Relaxed point defects in OsTeSe (P213)

Each is one defect in a periodic cell, named by the atoms that it adds and removes. Nearby atoms may have rearranged, and its site needn't be the most stable one. Unless it was free, the lattice is the bulk crystal's, which may come from another functional.

One interstitial Te atom (Os16Se16Te17, charge +6), loosely relaxed in r2SCAN+rVV10:
49
Lattice="6.196 -6.196 -6.196 6.196 6.196 -6.196 6.196 -6.196 6.196" pbc="T T T"
Os 12.345 -3.03 -9.356
Os 9.29 -0.025 -9.242
Se 10.042 -2.295 -8.563
Te 13.219 -2.267 -7.071
Se 8.517 0.728 -6.975
Se 14.724 -5.428 -6.93
Te 6.997 3.895 -6.913
Os 9.294 -3.067 -6.261
Os 6.176 -6.115 -6.177
Os 15.514 -3.141 -6.209
Os 6.221 0.065 -6.153
Os 9.333 2.93 -6.222
Os 12.384 -6.112 -6.108
Te 9.919 -5.435 -5.608
Te 16.242 -6.973 -5.417
Se 11.849 -3.62 -5.369
Te 10.067 -0.74 -5.42
Se 6.948 -6.922 -3.917
Se 6.907 -0.736 -3.854
Te 8.437 2.243 -3.878
Se 13.253 -6.844 -3.779
Te 14.759 -3.838 -3.812
Te 8.457 -3.684 -3.77
Os 12.263 -9.157 -3.234
Os 9.315 -6.184 -3.176
Os 6.115 -3.001 -3.133
Os 12.397 -2.983 -3.093
Os 9.214 -0.044 -3.046
Te 5.456 -5.395 -2.358
Te 5.406 0.818 -2.366
Te 11.542 0.807 -2.39
Te 11.65 -5.336 -2.289
Se 3.83 -2.284 -2.311
Se 10.1 -2.277 -2.311
Se 9.952 -8.595 -2.224
Se 1.94 0.859 -1.124
Te 13.097 -8.469 -0.778
Se 8.569 -5.421 -0.783
Te 6.984 -2.284 -0.813
Os 9.329 -3.11 -0.076
Os 6.284 -6.192 -0.011
Se 5.538 -4.042 0.635
Se 11.619 -3.838 0.738
Se 11.601 -10.048 0.763
Te 10.072 -6.975 0.766
Te 4.465 -1.666 1.379
Se 6.943 -6.938 2.307
Te 8.517 -3.824 2.263
Os 9.209 -6.195 3.082

One interstitial Te atom (Os16Se16Te17, charge +3, atomic moments summing to 0.9 μB), loosely relaxed in r2SCAN+rVV10:
49
Lattice="6.196 -6.196 -6.196 6.196 6.196 -6.196 6.196 -6.196 6.196" pbc="T T T"
Se 13.113 -0.827 -9.99
Os 12.349 -3.04 -9.324
Os 9.266 -0.011 -9.185
Se 10.044 -2.309 -8.481
Te 11.562 0.824 -8.418
Te 13.245 -2.153 -7.051
Se 14.746 -5.37 -6.929
Te 6.985 -2.271 -6.939
Se 8.568 0.785 -6.884
Te 7.012 3.919 -6.914
Os 12.481 -6.128 -6.151
Os 9.383 -3.141 -6.194
Os 6.25 -6.083 -6.095
Os 6.274 0.053 -6.075
Se 11.907 -3.809 -5.639
Te 10.087 -0.747 -5.371
Se 5.442 2.346 -5.378
Te 16.276 -6.932 -5.313
Te 7.714 -4.323 -4.327
Se 13.194 -6.949 -3.858
Te 8.52 2.372 -3.86
Se 10.117 -3.907 -3.835
Te 14.773 -3.857 -3.849
Se 6.963 -0.746 -3.792
Os 12.385 -9.188 -3.104
Os 9.321 -6.17 -3.054
Os 6.044 -3.011 -3.076
Os 12.443 -3.034 -3.115
Os 3.07 -0.028 -3.04
Os 9.25 0.049 -3.026
Se 10.07 -8.47 -2.341
Se 3.822 -2.279 -2.293
Te 5.438 0.793 -2.318
Te 11.796 -5.471 -2.206
Te 10.135 -2.086 -2.063
Se 2.399 0.756 -0.809
Se 8.558 -5.361 -0.726
Te 6.964 -2.31 -0.742
Os 9.318 -9.276 -0.062
Os 3.143 -3.114 -0.005
Os 6.236 -6.1 0.093
Os 9.333 -3.121 0.068
Se 11.456 -9.979 0.727
Te 10.07 -6.933 0.789
Se 5.452 -3.823 0.802
Te 3.922 -0.781 0.772
Se 6.977 -6.922 2.377
Te 8.52 -3.872 2.391
Te 5.446 -5.318 3.899

One interstitial Se atom (Os16Se17Te16, charge +2), loosely relaxed in r2SCAN+rVV10:
49
Lattice="6.196 -6.196 -6.196 6.196 6.196 -6.196 6.196 -6.196 6.196" pbc="T T T"
Os 9.239 -0.083 -9.231
Se 10.101 -2.369 -8.578
Te 13.133 -2.286 -7.005
Te 7 3.881 -6.966
Se 8.58 0.803 -6.932
Os 15.425 -3.149 -6.275
Os 6.259 -6.157 -6.152
Os 12.448 -6.158 -6.191
Os 9.443 -3.135 -6.248
Os 6.248 0.08 -6.179
Se 6.96 -3.869 -5.56
Se 11.668 -3.871 -5.456
Te 10.103 -0.775 -5.407
Se 5.456 2.335 -5.444
Se 13.143 -6.946 -3.924
Se 6.992 -0.767 -3.887
Te 8.545 2.316 -3.878
Se 6.978 -6.972 -3.842
Te 14.589 -3.91 -3.849
Te 8.778 -3.841 -3.684
Os 6.216 -3.071 -3.165
Os 6.172 3.135 -3.171
Os 12.361 -3.028 -3.113
Os 3.11 -0.094 -3.101
Os 9.28 -0.028 -3.053
Os 9.302 -6.255 -3.044
Se 3.864 -2.366 -2.367
Te 5.461 0.762 -2.371
Se 10.06 -8.547 -2.349
Te 5.441 -5.435 -2.286
Te 11.631 -5.386 -2.328
Se 10.145 -2.219 -2.231
Te 13.38 -8.204 -1.103
Se 2.498 0.684 -0.856
Te 6.983 -2.316 -0.79
Se 8.507 0.749 -0.786
Se 8.56 -5.459 -0.738
Os 9.341 -3.164 -0.036
Os 3.165 -3.136 -0.047
Os 6.247 -6.149 0.053
Te 10.097 -7.016 0.725
Se 5.45 -3.874 0.734
Te 10.047 -0.861 0.79
Te 3.91 -0.804 0.787
Se 10.931 -10.418 1.109
Se 6.967 -6.953 2.344
Te 8.535 -3.93 2.288
Os 6.177 -3.052 2.991
Te 5.442 -5.376 3.873

One interstitial Se atom (Os16Se17Te16, charge +4), loosely relaxed in r2SCAN+rVV10:
49
Lattice="6.196 -6.196 -6.196 6.196 6.196 -6.196 6.196 -6.196 6.196" pbc="T T T"
Se 13.15 -0.781 -10.017
Os 9.245 -0.065 -9.236
Se 10.039 -2.376 -8.567
Te 13.14 -2.333 -7.011
Se 8.455 0.875 -7.047
Se 8.558 -5.451 -6.932
Se 14.701 -5.459 -6.93
Os 9.297 -3.173 -6.266
Os 15.535 -3.163 -6.261
Os 9.303 3.059 -6.26
Os 6.272 0.085 -6.174
Os 12.427 -6.156 -6.141
Os 6.215 -6.143 -6.077
Te 9.838 -0.785 -5.656
Se 11.617 -3.872 -5.465
Se 5.443 -3.827 -5.365
Se 13.146 -6.954 -3.856
Te 14.729 -3.957 -3.888
Te 8.488 -3.913 -3.894
Te 8.515 2.317 -3.891
Se 6.927 -0.77 -3.841
Se 11.616 -0.697 -3.714
Os 12.285 -3.006 -3.151
Os 6.153 3.136 -3.155
Os 12.328 -9.199 -3.124
Os 6.155 -3.041 -3.107
Os 9.262 -0.083 -3.083
Os 9.236 -6.231 -3.047
Os 3.125 -0.053 -3.005
Se 10.005 -8.488 -2.365
Te 5.42 -5.41 -2.311
Te 11.612 -5.416 -2.337
Se 9.913 -2.451 -2.256
Se 3.879 -2.352 -2.315
Te 5.465 0.804 -2.299
Te 13.161 -8.483 -0.771
Te 13.134 -2.267 -0.769
Se 8.537 -5.446 -0.746
Te 6.941 -2.332 -0.73
Os 9.291 -3.186 0.002
Os 6.169 -6.168 0.095
Te 10.19 -6.983 0.719
Se 11.631 -3.846 0.75
Se 5.402 -3.852 0.777
Te 3.861 -0.791 0.783
Te 10.06 -0.822 0.809
Se 7.706 -7.345 1.968
Te 8.487 -3.908 2.365
Te 5.254 -5.07 4.243

One interstitial Se atom (Os16Se17Te16, charge +3, atomic moments summing to 0.9 μB), loosely relaxed in r2SCAN+rVV10:
49
Lattice="6.196 -6.196 -6.196 6.196 6.196 -6.196 6.196 -6.196 6.196" pbc="T T T"
Os 9.247 -0.077 -9.23
Se 10.096 -2.368 -8.572
Te 13.129 -2.291 -7.002
Te 6.995 3.877 -6.959
Se 8.585 0.802 -6.932
Os 15.446 -3.149 -6.282
Os 6.284 -6.137 -6.15
Os 12.446 -6.147 -6.19
Os 9.387 -3.165 -6.234
Os 6.259 0.088 -6.176
Se 6.979 -3.838 -5.576
Se 11.669 -3.87 -5.454
Te 10.092 -0.783 -5.409
Se 5.452 2.336 -5.442
Se 13.147 -6.936 -3.928
Se 6.996 -0.762 -3.883
Te 8.542 2.311 -3.883
Se 6.979 -6.972 -3.836
Te 14.598 -3.901 -3.834
Te 8.765 -3.862 -3.658
Os 6.221 -3.069 -3.176
Os 6.17 3.135 -3.165
Os 12.345 -3.021 -3.116
Os 3.112 -0.093 -3.104
Os 9.302 -6.263 -3.04
Os 9.288 -0.035 -3.048
Se 10.047 -8.549 -2.357
Se 3.864 -2.359 -2.363
Te 5.462 0.763 -2.371
Te 5.447 -5.434 -2.285
Te 11.631 -5.388 -2.328
Se 10.145 -2.221 -2.239
Te 13.365 -8.185 -1.127
Se 2.491 0.655 -0.853
Te 6.98 -2.314 -0.789
Se 8.516 0.748 -0.789
Se 8.556 -5.468 -0.736
Os 3.168 -3.139 -0.053
Os 9.345 -3.165 -0.046
Os 6.247 -6.156 0.054
Te 10.103 -7.01 0.725
Se 5.45 -3.879 0.729
Te 10.055 -0.858 0.789
Te 3.913 -0.814 0.789
Se 10.918 -10.423 1.112
Se 6.967 -6.949 2.345
Te 8.533 -3.928 2.287
Os 6.179 -3.049 2.985
Te 5.453 -5.371 3.87

Os in place of one Te atom (Os17Se16Te15, charge +2), loosely relaxed in r2SCAN+rVV10:
48
Lattice="6.196 -6.196 -6.196 6.196 6.196 -6.196 6.196 -6.196 6.196" pbc="T T T"
Se 13.126 -0.736 -10.086
Se 10.054 -2.327 -8.529
Te 13.158 -2.32 -6.974
Se 8.538 0.75 -6.957
Os 6.214 -6.173 -6.178
Os 12.412 -6.164 -6.172
Os 15.522 -3.146 -6.237
Os 6.223 0.029 -6.166
Os 9.329 3.048 -6.226
Os 9.248 -3.223 -6.042
Se 11.647 -3.893 -5.429
Te 10.061 -0.783 -5.426
Se 13.14 -6.967 -3.864
Te 14.741 -3.883 -3.873
Se 6.975 -0.754 -3.893
Se 13.144 -0.77 -3.862
Te 8.524 2.32 -3.876
Os 8.62 -3.755 -3.779
Os 6.368 -3.128 -3.229
Os 12.384 -3.074 -3.155
Os 15.452 -6.23 -3.063
Os 9.167 -5.994 -3.149
Os 9.246 -0.032 -3.081
Os 6.176 3.136 -3.143
Se 10.058 -8.533 -2.36
Se 10.022 -2.392 -2.375
Te 11.617 0.768 -2.35
Te 5.434 -5.425 -2.336
Te 11.634 -5.41 -2.335
Se 3.865 -2.334 -2.335
Te 5.43 0.772 -2.342
Te 13.142 -8.518 -0.769
Se 8.511 -5.411 -0.757
Te 6.976 -2.322 -0.774
Te 13.158 -2.33 -0.783
Se 2.31 0.732 -0.755
Se 8.535 0.758 -0.769
Os 6.223 -6.159 0.022
Os 9.327 -3.16 -0.024
Se 11.646 -10.097 0.715
Se 5.441 -3.866 0.741
Se 11.638 -3.865 0.748
Te 3.859 -0.775 0.747
Te 10.058 -6.989 0.757
Te 10.054 -0.796 0.758
Te 8.534 -3.883 2.338
Os 6.174 -3.057 3.05
Os 9.26 -6.231 3.13

Os in place of one Te atom (Os17Se16Te15, charge +4), loosely relaxed in r2SCAN+rVV10:
48
Lattice="6.196 -6.196 -6.196 6.196 6.196 -6.196 6.196 -6.196 6.196" pbc="T T T"
Se 13.119 -0.75 -10.08
Se 10.052 -2.329 -8.533
Se 14.727 -5.435 -6.955
Te 13.155 -2.33 -6.979
Se 8.538 0.742 -6.961
Te 6.98 3.857 -6.974
Os 6.231 -6.161 -6.171
Os 12.417 -6.162 -6.172
Os 15.528 -3.151 -6.242
Os 6.228 0.029 -6.167
Os 9.338 3.044 -6.229
Os 9.237 -3.243 -6.011
Se 11.655 -3.91 -5.44
Te 10.065 -0.789 -5.429
Se 13.138 -6.954 -3.865
Te 14.737 -3.868 -3.864
Se 13.14 -0.763 -3.862
Se 6.964 -0.75 -3.898
Te 8.523 2.31 -3.876
Os 8.637 -3.739 -3.746
Os 9.151 -5.993 -3.151
Os 6.374 -3.134 -3.244
Os 6.169 3.141 -3.151
Os 15.447 -6.226 -3.064
Os 12.333 -3.054 -3.146
Os 9.254 -0.069 -3.078
Se 10.054 -8.535 -2.357
Te 5.433 -5.43 -2.339
Te 11.623 -5.408 -2.333
Se 3.866 -2.336 -2.339
Se 10.06 -2.344 -2.334
Te 5.431 0.773 -2.345
Te 13.145 -8.517 -0.78
Te 6.972 -2.32 -0.779
Se 2.327 0.722 -0.766
Se 8.49 -5.425 -0.746
Os 9.34 -3.153 -0.067
Os 6.22 -6.168 0.021
Se 11.629 -10.091 0.708
Se 5.448 -3.876 0.737
Se 11.638 -3.872 0.739
Te 3.867 -0.789 0.745
Te 10.057 -6.981 0.76
Te 10.047 -0.791 0.767
Te 8.539 -3.877 2.34
Os 6.163 -3.048 3.038
Os 9.257 -6.23 3.13
Te 5.434 -5.408 3.842

Os in place of one Te atom (Os17Se16Te15, charge +1, atomic moments summing to 0.9 μB), loosely relaxed in r2SCAN+rVV10:
48
Lattice="6.196 -6.196 -6.196 6.196 6.196 -6.196 6.196 -6.196 6.196" pbc="T T T"
Se 10.053 -2.321 -8.535
Te 11.628 0.762 -8.535
Te 13.159 -2.326 -6.98
Se 8.543 0.754 -6.951
Os 6.211 -6.175 -6.186
Os 12.422 -6.167 -6.172
Os 15.523 -3.143 -6.231
Os 6.231 0.028 -6.169
Os 9.332 3.052 -6.227
Os 9.269 -3.218 -6.078
Se 11.641 -3.898 -5.428
Te 10.069 -0.79 -5.417
Se 13.134 -6.962 -3.858
Se 6.937 -6.928 -3.893
Te 14.737 -3.875 -3.869
Se 6.978 -0.775 -3.893
Se 13.145 -0.769 -3.86
Te 8.526 2.324 -3.871
Os 8.591 -3.751 -3.801
Os 6.336 -3.129 -3.222
Os 12.38 -3.077 -3.158
Os 6.173 3.139 -3.151
Os 15.446 -6.225 -3.063
Os 9.201 -6.04 -3.119
Os 9.248 -0.031 -3.077
Se 10.052 -8.522 -2.359
Se 9.996 -2.393 -2.384
Te 11.621 -5.399 -2.328
Se 3.862 -2.321 -2.33
Te 5.429 0.774 -2.338
Te 11.613 0.774 -2.349
Te 13.152 -8.526 -0.767
Se 8.519 -5.409 -0.761
Te 6.982 -2.322 -0.782
Te 13.163 -2.331 -0.786
Se 2.312 0.738 -0.752
Se 8.541 0.762 -0.768
Os 6.229 -6.166 0.023
Os 9.33 -3.159 -0.019
Se 11.642 -10.099 0.711
Se 5.446 -3.87 0.736
Se 11.642 -3.869 0.744
Te 10.065 -6.986 0.762
Te 3.862 -0.773 0.764
Te 10.055 -0.795 0.764
Te 8.526 -3.878 2.334
Os 6.166 -3.052 3.047
Os 9.256 -6.226 3.13

Os in place of one Se atom (Os17Se15Te16, charge +2), loosely relaxed in r2SCAN+rVV10:
48
Lattice="6.196 -6.196 -6.196 6.196 6.196 -6.196 6.196 -6.196 6.196" pbc="T T T"
Os 12.369 -3.035 -9.321
Os 9.282 -0.04 -9.231
Se 10.058 -2.318 -8.542
Te 6.983 -2.285 -6.964
Te 13.182 -2.286 -6.95
Se 8.569 -5.413 -6.933
Se 14.758 -5.421 -6.913
Se 8.562 0.783 -6.926
Te 6.994 3.934 -6.916
Os 9.341 -3.116 -6.269
Os 6.268 -6.109 -6.117
Os 12.458 -6.129 -6.128
Os 6.253 0.081 -6.132
Te 10.094 -6.97 -5.4
Te 16.31 -6.936 -5.396
Se 5.457 -3.823 -5.429
Se 11.657 -3.841 -5.44
Te 10.1 -0.794 -5.412
Se 5.485 2.353 -5.418
Te 8.507 -3.874 -3.885
Te 14.727 -3.88 -3.868
Te 8.541 2.331 -3.854
Se 6.972 -6.931 -3.816
Se 13.16 -6.931 -3.827
Se 6.948 -0.736 -3.836
Os 12.353 -9.226 -3.127
Os 6.131 -3.021 -3.122
Os 12.243 -2.963 -3.075
Os 9.285 -6.254 -3.031
Os 9.335 -0.207 -2.964
Os 3.081 -0.036 -3.044
Os 10.002 -2.426 -2.396
Se 10.064 -8.525 -2.322
Te 5.438 -5.384 -2.299
Te 11.622 -5.398 -2.288
Se 3.848 -2.316 -2.332
Te 5.443 0.814 -2.298
Te 6.986 -2.276 -0.776
Se 8.558 -5.43 -0.733
Os 9.422 -3.082 -0.154
Os 9.346 -9.324 -0.043
Os 3.156 -3.125 -0.036
Os 6.252 -6.125 0.074
Te 10.088 -6.964 0.79
Se 5.465 -3.834 0.765
Te 8.523 -3.875 2.333
Se 6.979 -6.924 2.358
Te 5.468 -5.398 3.912

Os in place of one Se atom (Os17Se15Te16, charge +4), relaxed in r2SCAN+rVV10:
48
Lattice="6.196 -6.196 -6.196 6.196 6.196 -6.196 6.196 -6.196 6.196" pbc="T T T"
Se 13.105 -0.763 -10.061
Os 12.36 -3.054 -9.333
Os 9.239 -0.032 -9.203
Se 10.04 -2.336 -8.523
Te 6.973 -2.312 -6.967
Te 13.167 -2.297 -6.965
Se 14.707 -5.409 -6.907
Se 8.557 0.749 -6.904
Te 7.059 3.817 -6.917
Os 9.328 -3.151 -6.204
Os 15.525 -3.136 -6.242
Os 12.43 -6.134 -6.141
Os 6.242 0.045 -6.136
Se 11.657 -3.87 -5.431
Te 10.094 -0.811 -5.411
Se 5.489 2.305 -5.412
Te 16.19 -6.932 -5.333
Te 8.519 -3.883 -3.88
Te 14.722 -3.867 -3.858
Se 6.964 -0.75 -3.859
Se 13.124 -6.915 -3.827
Te 8.547 2.338 -3.84
Os 12.367 -9.198 -3.157
Os 9.241 -6.197 -3.068
Os 6.201 -3.05 -3.146
Os 12.236 -2.987 -3.084
Os 3.07 -0.045 -3.063
Os 9.314 -0.176 -2.982
Se 3.871 -2.333 -2.354
Se 10.054 -8.522 -2.335
Te 5.424 -5.402 -2.319
Te 11.587 -5.4 -2.29
Te 5.43 0.79 -2.317
Os 10.624 -1.775 -1.775
Te 6.979 -2.279 -0.797
Se 2.341 0.729 -0.767
Se 8.53 -5.421 -0.746
Os 9.401 -3.087 -0.176
Os 12.316 -0.066 -0.066
Os 6.245 -6.136 0.048
Os 3.183 -3.16 -0.027
Se 11.626 -10.066 0.716
Se 5.482 -3.838 0.74
Te 10.073 -6.976 0.771
Te 3.873 -0.782 0.778
Se 6.983 -6.921 2.311
Te 8.545 -3.871 2.323
Te 5.478 -5.333 3.797

Os in place of one Se atom (Os17Se15Te16, charge -2), loosely relaxed in r2SCAN+rVV10:
48
Lattice="6.196 -6.196 -6.196 6.196 6.196 -6.196 6.196 -6.196 6.196" pbc="T T T"
Os 12.357 -3.046 -9.342
Os 9.275 -0.064 -9.256
Se 10.059 -2.341 -8.538
Se 8.533 -5.418 -6.958
Te 13.185 -2.296 -6.991
Se 8.539 0.777 -6.965
Os 9.335 -3.135 -6.268
Os 12.434 -6.151 -6.159
Os 6.241 0.053 -6.161
Os 6.233 -6.14 -6.147
Se 5.442 -3.853 -5.438
Se 11.628 -3.871 -5.444
Te 10.095 -0.822 -5.402
Se 5.457 2.322 -5.427
Se 6.971 -6.952 -3.859
Se 13.157 -6.968 -3.861
Te 14.712 -3.913 -3.896
Se 6.951 -0.773 -3.882
Te 8.51 2.291 -3.9
Te 8.56 -3.838 -3.815
Os 12.345 -9.253 -3.137
Os 9.257 -6.265 -3.069
Os 6.127 -3.047 -3.141
Os 12.31 -3.03 -3.15
Os 3.063 -0.056 -3.061
Os 9.268 -0.115 -3.051
Se 10.053 -8.536 -2.344
Te 5.409 -5.393 -2.307
Te 11.576 -5.377 -2.309
Os 10.025 -2.382 -2.333
Se 3.868 -2.317 -2.344
Te 5.415 0.804 -2.315
Te 13.176 -8.489 -0.796
Se 8.522 -5.438 -0.78
Te 7.001 -2.286 -0.818
Te 13.174 -2.285 -0.789
Se 8.531 0.766 -0.767
Os 3.135 -3.13 -0.063
Os 9.374 -3.129 -0.138
Os 9.343 -9.343 -0.05
Os 6.235 -6.149 0.047
Te 10.087 -6.995 0.783
Se 5.438 -3.864 0.766
Te 3.885 -0.802 0.787
Te 10.089 -0.782 0.782
Se 6.977 -6.974 2.323
Te 8.483 -3.92 2.294
Te 5.404 -5.404 3.896

Os in place of one Se atom (Os17Se15Te16, charge +1, atomic moments summing to 0.9 μB), loosely relaxed in r2SCAN+rVV10:
48
Lattice="6.196 -6.196 -6.196 6.196 6.196 -6.196 6.196 -6.196 6.196" pbc="T T T"
Os 12.365 -3.039 -9.319
Os 9.279 -0.041 -9.228
Se 10.057 -2.319 -8.536
Te 6.98 -2.29 -6.963
Te 13.185 -2.291 -6.952
Se 8.565 -5.406 -6.929
Se 14.759 -5.417 -6.924
Se 8.563 0.786 -6.923
Te 7 3.925 -6.916
Os 9.342 -3.108 -6.264
Os 6.267 -6.121 -6.121
Os 12.458 -6.128 -6.13
Os 6.254 0.073 -6.133
Te 10.091 -6.967 -5.401
Te 16.303 -6.936 -5.391
Se 5.461 -3.833 -5.429
Se 11.654 -3.843 -5.439
Te 10.099 -0.788 -5.399
Se 5.487 2.353 -5.425
Te 8.531 -3.86 -3.863
Te 14.73 -3.888 -3.877
Te 8.542 2.328 -3.854
Se 6.971 -6.936 -3.818
Se 13.157 -6.934 -3.826
Se 6.95 -0.749 -3.839
Os 12.351 -9.234 -3.121
Os 6.129 -3.024 -3.121
Os 12.271 -2.971 -3.083
Os 9.272 -6.247 -3.041
Os 9.296 -0.149 -2.993
Os 3.077 -0.037 -3.04
Os 10.031 -2.43 -2.377
Se 10.059 -8.521 -2.332
Te 5.436 -5.39 -2.3
Te 11.611 -5.386 -2.286
Se 3.849 -2.319 -2.335
Te 5.442 0.807 -2.301
Te 6.994 -2.274 -0.782
Se 8.556 -5.422 -0.74
Os 9.411 -3.08 -0.132
Os 9.355 -9.321 -0.042
Os 3.163 -3.121 -0.036
Os 6.256 -6.13 0.068
Te 10.089 -6.96 0.791
Se 5.472 -3.837 0.767
Te 8.522 -3.876 2.335
Se 6.98 -6.924 2.361
Te 5.449 -5.409 3.909

Os in place of one Se atom (Os17Se15Te16, charge +3, atomic moments summing to 0.9 μB), relaxed in r2SCAN+rVV10:
48
Lattice="6.196 -6.196 -6.196 6.196 6.196 -6.196 6.196 -6.196 6.196" pbc="T T T"
Se 13.125 -0.754 -10.061
Os 12.359 -3.049 -9.337
Os 9.25 -0.037 -9.209
Se 10.044 -2.337 -8.524
Te 6.978 -2.315 -6.96
Te 13.171 -2.298 -6.969
Se 14.709 -5.409 -6.91
Se 8.56 0.753 -6.911
Te 7.046 3.819 -6.93
Os 9.334 -3.142 -6.223
Os 12.431 -6.135 -6.142
Os 6.241 0.045 -6.138
Te 10.066 -6.973 -5.411
Se 11.655 -3.867 -5.445
Te 10.092 -0.815 -5.416
Se 5.483 2.305 -5.413
Te 16.196 -6.945 -5.345
Te 14.727 -3.871 -3.859
Se 6.95 -0.753 -3.858
Se 13.127 -6.921 -3.827
Te 8.6 -3.806 -3.796
Te 8.544 2.332 -3.845
Os 12.364 -9.205 -3.149
Os 9.25 -6.222 -3.055
Os 6.179 -3.038 -3.142
Os 12.251 -2.995 -3.1
Os 3.066 -0.042 -3.057
Os 9.297 -0.162 -2.994
Se 3.867 -2.33 -2.354
Se 10.05 -8.52 -2.336
Te 5.433 -5.394 -2.326
Te 11.585 -5.401 -2.293
Te 5.427 0.796 -2.315
Os 10.57 -1.827 -1.827
Te 6.974 -2.281 -0.802
Se 2.338 0.746 -0.752
Se 8.531 -5.433 -0.748
Os 9.387 -3.103 -0.163
Os 12.323 -0.063 -0.062
Os 9.334 -9.333 -0.044
Os 6.245 -6.138 0.045
Os 3.178 -3.151 -0.029
Se 11.638 -10.068 0.731
Se 5.478 -3.839 0.742
Te 10.073 -6.977 0.775
Se 6.983 -6.923 2.311
Te 8.542 -3.87 2.328
Te 5.464 -5.346 3.802

Os in place of one Se atom (Os17Se15Te16, charge -1, atomic moments summing to 1.2 μB), loosely relaxed in r2SCAN+rVV10:
48
Lattice="6.196 -6.196 -6.196 6.196 6.196 -6.196 6.196 -6.196 6.196" pbc="T T T"
Os 12.358 -3.05 -9.337
Os 9.27 -0.061 -9.256
Se 10.06 -2.335 -8.546
Se 8.54 -5.426 -6.958
Se 14.736 -5.429 -6.955
Te 13.184 -2.295 -6.983
Se 8.537 0.773 -6.957
Te 6.984 3.911 -6.964
Os 9.335 -3.14 -6.282
Os 12.438 -6.147 -6.158
Os 6.234 0.058 -6.153
Os 6.241 -6.138 -6.147
Se 11.635 -3.865 -5.453
Se 5.445 -3.848 -5.442
Te 10.087 -0.822 -5.409
Se 5.453 2.332 -5.43
Se 6.963 -6.953 -3.854
Se 13.155 -6.963 -3.86
Te 8.54 -3.857 -3.86
Te 14.723 -3.912 -3.901
Se 6.945 -0.773 -3.876
Te 8.513 2.304 -3.897
Os 12.346 -9.251 -3.135
Os 9.252 -6.272 -3.066
Os 6.129 -3.049 -3.143
Os 12.293 -3.022 -3.12
Os 3.06 -0.062 -3.058
Os 9.269 -0.128 -3.039
Os 10.027 -2.391 -2.376
Se 10.059 -8.534 -2.343
Te 5.408 -5.399 -2.31
Te 11.577 -5.386 -2.302
Se 3.859 -2.33 -2.35
Te 5.416 0.8 -2.317
Te 13.177 -8.488 -0.791
Se 8.524 -5.438 -0.78
Te 6.992 -2.285 -0.812
Os 9.347 -9.341 -0.057
Os 3.145 -3.133 -0.066
Os 9.371 -3.127 -0.128
Os 6.234 -6.148 0.051
Te 10.078 -6.989 0.779
Se 5.446 -3.858 0.762
Te 3.886 -0.798 0.782
Te 10.092 -0.78 0.778
Se 6.964 -6.96 2.333
Te 8.498 -3.912 2.307
Te 5.422 -5.412 3.894

Te in place of one Os atom (Os15Se16Te17, charge +2), loosely relaxed in r2SCAN+rVV10:
48
Lattice="6.196 -6.196 -6.196 6.196 6.196 -6.196 6.196 -6.196 6.196" pbc="T T T"
Se 13.222 -0.899 -9.809
Os 9.262 -0.044 -9.233
Se 10.045 -2.348 -8.543
Se 14.728 -5.413 -6.964
Te 7.024 3.698 -7.022
Te 13.118 -2.326 -6.948
Se 8.56 0.74 -6.943
Os 15.483 -3.118 -6.257
Os 12.437 -6.17 -6.155
Os 9.354 -3.14 -6.249
Os 6.24 0.052 -6.173
Te 6.307 -6.082 -6.095
Se 11.636 -3.886 -5.437
Te 10.064 -0.796 -5.427
Se 5.423 2.32 -5.412
Te 8.513 -3.892 -3.886
Te 14.71 -3.886 -3.879
Se 6.962 -0.771 -3.873
Te 8.512 2.299 -3.877
Se 13.136 -6.945 -3.844
Os 12.357 -9.217 -3.16
Os 12.359 -3.061 -3.158
Os 6.15 -3.036 -3.148
Os 9.254 -0.043 -3.072
Os 6.134 3.091 -3.12
Os 9.273 -6.241 -3.044
Se 10.039 -8.524 -2.351
Se 3.854 -2.342 -2.36
Se 10.039 -2.342 -2.352
Te 5.428 -5.401 -2.321
Te 11.617 -5.406 -2.332
Te 5.452 0.742 -2.343
Se 2.598 0.833 -0.9
Te 13.188 -8.49 -0.799
Se 8.529 -5.424 -0.762
Te 6.962 -2.321 -0.789
Os 6.219 -6.15 0.048
Os 3.158 -3.155 -0.048
Os 9.31 -3.144 -0.047
Te 10.054 -6.952 0.723
Se 5.457 -3.857 0.732
Se 11.521 -9.801 0.797
Te 3.881 -0.799 0.777
Te 9.893 -0.843 0.83
Se 6.977 -6.973 2.335
Te 8.514 -3.893 2.307
Os 9.287 -6.264 3.082
Te 5.372 -5.341 3.693

Te in place of one Os atom (Os15Se16Te17, charge +4), loosely relaxed in r2SCAN+rVV10:
48
Lattice="6.196 -6.196 -6.196 6.196 6.196 -6.196 6.196 -6.196 6.196" pbc="T T T"
Se 13.223 -0.862 -9.787
Os 9.26 -0.038 -9.226
Se 10.045 -2.343 -8.545
Se 14.728 -5.429 -6.959
Te 6.992 -2.301 -6.99
Te 7.036 3.674 -7.037
Te 13.131 -2.327 -6.939
Se 8.557 0.734 -6.938
Os 15.507 -3.145 -6.252
Os 12.437 -6.164 -6.158
Os 9.355 -3.158 -6.248
Os 6.238 0.048 -6.167
Te 6.27 -6.121 -6.122
Se 11.648 -3.888 -5.447
Te 10.063 -0.803 -5.431
Te 8.523 -3.882 -3.88
Te 14.713 -3.883 -3.872
Se 6.964 -0.754 -3.877
Se 13.162 -0.773 -3.87
Te 8.523 2.306 -3.878
Se 13.129 -6.944 -3.84
Os 12.363 -9.222 -3.151
Os 12.343 -3.06 -3.16
Os 6.156 -3.027 -3.152
Os 6.15 3.139 -3.16
Os 9.256 -6.239 -3.054
Os 9.256 -0.056 -3.059
Se 3.856 -2.333 -2.363
Se 10.036 -2.345 -2.354
Te 5.458 0.764 -2.351
Se 10.038 -8.526 -2.349
Te 5.408 -5.38 -2.305
Te 11.613 -5.415 -2.332
Se 2.593 0.827 -0.873
Se 8.532 -5.429 -0.755
Te 6.965 -2.317 -0.786
Os 9.324 -3.149 -0.064
Os 3.158 -3.155 -0.047
Os 6.224 -6.152 0.051
Te 10.055 -6.956 0.735
Se 5.464 -3.85 0.728
Se 11.539 -9.82 0.812
Se 11.622 -3.884 0.751
Te 9.871 -0.854 0.845
Te 3.887 -0.806 0.778
Te 8.519 -3.882 2.311
Os 9.255 -6.249 3.106
Te 5.36 -5.335 3.661
